Relaxed crystal structures

LiLa4Zn3 (I4/mmm), relaxed in r2SCAN:
{"group": "I4/mmm", "cell": {"a": 5.349, "c": 15.1}, "sites": [["Li", "2a", 0, 0, 0], ["La", "8g", 0, 0.5, 0.1308], ["Zn", "2b", 0, 0, 0.5], ["Zn", "4e", 0, 0, 0.2484]]}

LiSc4Zn3 (I4/mmm), relaxed in r2SCAN:
{"group": "I4/mmm", "cell": {"a": 4.736, "c": 13.466}, "sites": [["Li", "2a", 0, 0, 0], ["Sc", "8g", 0, 0.5, 0.1271], ["Zn", "2b", 0, 0, 0.5], ["Zn", "4e", 0, 0, 0.2464]]}

Li2RhZn (F-43m), relaxed in r2SCAN:
{"group": "F-43m", "cell": {"a": 5.942}, "sites": [["Zn", "4a", 0, 0, 0], ["Li", "4b", 0.5, 0.5, 0.5], ["Rh", "4c", 0.25, 0.25, 0.25], ["Li", "4d", 0.75, 0.75, 0.75]]}

LiSc3Zn4 (Im-3m), relaxed in r2SCAN:
{"group": "Im-3m", "cell": {"a": 6.586}, "sites": [["Li", "2a", 0, 0, 0], ["Sc", "6b", 0, 0.5, 0.5], ["Zn", "8c", 0.25, 0.25, 0.25]]}

Sc26Zn27 (Pm-3m), no spin, relaxed in r2SCAN:
{"group": "Pm-3m", "cell": {"a": 9.967}, "sites": [["Sc", "6e", 0.3299, 0, 0], ["Sc", "12i", 0, 0.3323, 0.3323], ["Sc", "8g", 0.3325, 0.3325, 0.3325], ["Zn", "8g", 0.1615, 0.1615, 0.1615], ["Zn", "12j", 0.5, 0.1662, 0.1662], ["Zn", "6f", 0.1664, 0.5, 0.5], ["Zn", "1b", 0.5, 0.5, 0.5]]}

LiZr3Zn4 (Im-3m), relaxed in r2SCAN:
{"group": "Im-3m", "cell": {"a": 6.59}, "sites": [["Li", "2a", 0, 0, 0], ["Zr", "6b", 0, 0.5, 0.5], ["Zn", "8c", 0.25, 0.25, 0.25]]}

LiSc4Zn5 (C2/m), relaxed in r2SCAN:
{"group": "C2/m", "cell": {"a": 15.476, "b": 4.645, "c": 5.736, "beta": 119.96}, "sites": [["Li", "2a", 0, 0, 0], ["Sc", "4i", 0.196, 0, 0.5861], ["Sc", "4i", 0.4, 0, 0.196], ["Zn", "2c", 0, 0, 0.5], ["Zn", "4i", 0.1963, 0, 0.0941], ["Zn", "4i", 0.4039, 0, 0.7147]]}

LiY3Zn4 (Im-3m), relaxed in r2SCAN:
{"group": "Im-3m", "cell": {"a": 7.009}, "sites": [["Li", "2a", 0, 0, 0], ["Y", "6b", 0, 0.5, 0.5], ["Zn", "8c", 0.25, 0.25, 0.25]]}

LiSc3Zn4 (I41/amd), no spin, relaxed in r2SCAN:
{"group": "I4_1/amd", "origin": 1, "cell": {"a": 6.51, "c": 13.229}, "sites": [["Li", "4a", 0, 0, 0], ["Sc", "4b", 0, 0, 0.5], ["Sc", "8e", 0, 0, 0.2593], ["Zn", "16f", 0.2207, 0.25, 0.125]]}

LiTiZn2 (Fm-3m), relaxed in r2SCAN:
{"group": "Fm-3m", "cell": {"a": 6.153}, "sites": [["Li", "4a", 0, 0, 0], ["Ti", "4b", 0.5, 0.5, 0.5], ["Zn", "8c", 0.25, 0.25, 0.25]]}
